Relaxed crystal structures

NaZr3N4 (Pm-3m), relaxed in r2SCAN:
{"group": "Pm-3m", "cell": {"a": 4.561}, "sites": [["Na", "1a", 0, 0, 0], ["Zr", "3c", 0, 0.5, 0.5], ["N", "1b", 0.5, 0.5, 0.5], ["N", "3d", 0.5, 0, 0]]}

ScZr2N3 (P-3m1), no spin, relaxed in r2SCAN:
{"group": "P-3m1", "cell": {"a": 3.222, "c": 7.892}, "sites": [["Sc", "1b", 0, 0, 0.5], ["Zr", "2d", "1/3", "2/3", 0.1673], ["N", "1a", 0, 0, 0], ["N", "2d", "1/3", "2/3", 0.6648]]}
